Relaxed surfaces of MgLu2O4 (Fd-3m)

Miller indices refer to the conventional cell with roughly a = 9.0 Å. A slab's termination, or an adsorbate's site, needn't be the most stable one. Unless it was free, the lattice is the bulk crystal's, which may come from another functional.

A (100) slab (24 Lu, 12 Mg and 48 O atoms), relaxed in r2SCAN:
84
Lattice="9.1118 0 0 0 9.1118 0 0 0 28.9077" pbc="T T F"
O 2.174 2.213 8.741
O 4.475 9.022 8.736
O 9.058 0.099 8.818
O 0.086 4.473 8.806
Lu 2.215 4.456 8.793
O 2.363 6.795 8.824
Lu 4.625 6.835 8.845
O 6.737 6.936 8.807
Mg 1.858 8.705 8.753
Lu 6.718 9.066 8.787
O 7.004 2.05 8.895
Lu 9.099 2.363 8.856
O 4.313 4.741 8.881
Mg 3.608 1.342 9.825
Mg 7.957 5.692 9.783
O 6.809 0.033 10.944
O 2.147 8.999 10.867
O 9.047 2.202 11.005
Lu 6.821 2.297 10.998
O 2.303 4.544 10.951
Lu 4.572 4.556 10.98
Lu 2.234 6.73 11.049
O 4.472 6.778 10.993
Lu 8.993 9.071 11.036
O 4.628 2.369 11.131
O 6.764 4.495 11.076
O 0.039 6.883 11.103
Mg 1.113 3.395 12.177
Mg 5.663 7.954 12.16
Lu 2.269 0.028 13.218
O 4.599 4.512 13.246
O 2.213 6.905 13.235
O 0.049 9.062 13.226
O 4.468 0.07 13.309
Lu 4.555 2.315 13.336
O 6.768 2.337 13.258
Lu 6.824 4.568 13.269
O 9.049 4.618 13.341
Lu 9.097 6.84 13.312
O 2.32 2.219 13.396
O 6.882 6.784 13.354
Mg 7.952 1.132 14.427
Mg 3.41 5.688 14.427
O 2.32 0.045 15.458
O 4.468 2.194 15.545
Lu 9.097 4.536 15.542
O 6.882 4.593 15.5
O 9.049 6.758 15.514
Lu 4.555 9.062 15.518
Lu 2.269 2.237 15.637
O 0.049 2.315 15.628
O 2.213 4.471 15.619
Lu 6.824 6.808 15.585
O 4.599 6.864 15.609
O 6.768 9.04 15.596
Mg 5.663 3.423 16.694
Mg 1.113 7.981 16.677
O 4.628 9.008 17.723
O 9.047 0.062 17.849
Lu 8.993 2.305 17.818
O 0.039 4.494 17.751
Lu 2.234 4.646 17.805
O 6.764 6.882 17.778
O 6.809 2.231 17.911
O 4.472 4.598 17.861
O 2.303 6.833 17.903
Lu 4.572 6.821 17.875
Lu 6.821 9.079 17.856
O 2.147 2.378 17.987
Mg 3.608 0.922 19.029
Mg 7.957 5.685 19.071
O 7.004 0.215 19.96
O 9.058 2.165 20.036
O 6.737 4.441 20.047
Lu 4.625 4.541 20.009
O 2.363 4.582 20.03
O 4.313 6.636 19.973
O 0.086 6.904 20.048
Lu 9.099 9.014 19.998
O 2.174 0.052 20.113
Lu 6.718 2.311 20.067
O 4.475 2.354 20.118
Mg 1.858 2.671 20.101
Lu 2.215 6.92 20.061

A (100) slab (24 Lu, 12 Mg and 48 O atoms), relaxed in r2SCAN with the first 28 atoms held:
84
Lattice="6.443 0 0 0 12.886 0 0 0 27.826" pbc="T T F"
Lu 3.222 0 12.233
Lu 3.222 3.222 12.233
O 1.692 4.832 12.176
O 4.751 4.832 12.176
Lu 3.222 6.443 12.233
Lu 3.222 9.665 12.233
O 1.692 11.275 12.176
O 4.751 11.275 12.176
O 1.692 1.611 12.29
O 4.751 1.611 12.29
O 1.692 8.054 12.29
O 4.751 8.054 12.29
Mg 0 4.832 13.372
Mg 0 11.275 13.372
O 3.222 0.081 14.454
Lu 1.611 1.611 14.511
Lu 4.832 1.611 14.511
O 3.222 3.141 14.454
O 3.222 6.524 14.454
Lu 1.611 8.054 14.511
Lu 4.832 8.054 14.511
O 3.222 9.584 14.454
O 0 0.081 14.568
O 0 3.141 14.568
O 0 6.524 14.568
O 0 9.584 14.568
Mg 3.222 4.832 15.65
Mg 3.222 11.275 15.65
Lu 0 0.068 7.728
Lu 0 3.153 7.728
Lu 0 6.511 7.728
Lu 0 9.596 7.728
O 1.482 1.611 7.779
O 4.962 1.611 7.777
O 1.36 4.832 7.799
O 5.083 4.832 7.799
O 1.481 8.054 7.777
O 4.961 8.054 7.779
O 1.36 11.275 7.799
O 5.083 11.275 7.799
Mg 3.222 1.611 8.722
Mg 3.221 8.054 8.722
O 0 3.305 9.924
Lu 1.627 4.832 9.869
Lu 4.816 4.832 9.869
O 0 6.359 9.924
O 0 9.748 9.924
Lu 1.627 11.275 9.869
Lu 4.816 11.275 9.869
O 0 12.802 9.924
O 3.222 3.293 10.088
O 3.221 6.371 10.088
O 3.221 9.736 10.088
O 3.222 12.814 10.088
Mg 0.01 1.611 10.971
Mg 6.433 8.054 10.971
Lu 6.402 3.262 16.717
Lu 0.041 6.403 16.717
Lu 0.041 9.705 16.717
Lu 6.402 12.846 16.717
O 1.404 1.611 16.776
O 5.039 8.054 16.776
O 1.551 4.768 16.903
O 4.892 4.897 16.903
O 4.892 11.211 16.903
O 1.551 11.34 16.903
O 4.93 1.611 17.015
O 1.513 8.054 17.015
Mg 3.006 1.611 17.901
Mg 3.437 8.054 17.901
O 6.344 3.369 19.014
Lu 1.688 4.689 19.035
Lu 4.755 4.975 19.035
O 0.099 6.296 19.014
O 0.099 9.812 19.014
Lu 4.755 11.132 19.035
Lu 1.688 11.418 19.035
O 6.344 12.739 19.014
Mg 5.389 1.611 19.128
O 3.359 3.27 19.05
O 3.084 6.395 19.05
Mg 1.054 8.054 19.128
O 3.084 9.713 19.05
O 3.359 12.838 19.05
